Relaxed crystal structures

Na2Au (I4/mmm), relaxed in r2SCAN+rVV10:
{"group": "I4/mmm", "cell": {"a": 3.764, "c": 9.672}, "sites": [["Au", "2a", 0, 0, 0], ["Na", "4e", 0, 0, 0.3488]]}

Ca2Pd (I4/mmm), relaxed in r2SCAN:
{"group": "I4/mmm", "cell": {"a": 3.577, "c": 13.318}, "sites": [["Pd", "2a", 0, 0, 0], ["Ca", "4e", 0, 0, 0.3731]]}

Ba2Bi (I4/mmm), relaxed in r2SCAN+rVV10:
{"group": "I4/mmm", "cell": {"a": 4.406, "c": 15.51}, "sites": [["Bi", "2a", 0, 0, 0], ["Ba", "4e", 0, 0, 0.3827]]}

Ba2Pd (I4/mmm), relaxed in r2SCAN:
{"group": "I4/mmm", "cell": {"a": 3.957, "c": 15.462}, "sites": [["Pd", "2a", 0, 0, 0], ["Ba", "4e", 0, 0, 0.381]]}

Cs2Au (I4/mmm), relaxed in r2SCAN:
{"group": "I4/mmm", "cell": {"a": 4.449, "c": 18.117}, "sites": [["Au", "2a", 0, 0, 0], ["Cs", "4e", 0, 0, 0.3882]]}

Ca2Pd (I4/mmm), relaxed in r2SCAN+rVV10:
{"group": "I4/mmm", "cell": {"a": 3.557, "c": 13.237}, "sites": [["Pd", "2a", 0, 0, 0], ["Ca", "4e", 0, 0, 0.3726]]}

Mg2Pd (I4/mmm), relaxed in r2SCAN+rVV10:
{"group": "I4/mmm", "cell": {"a": 3.227, "c": 10.118}, "sites": [["Pd", "2a", 0, 0, 0], ["Mg", "4e", 0, 0, 0.3533]]}
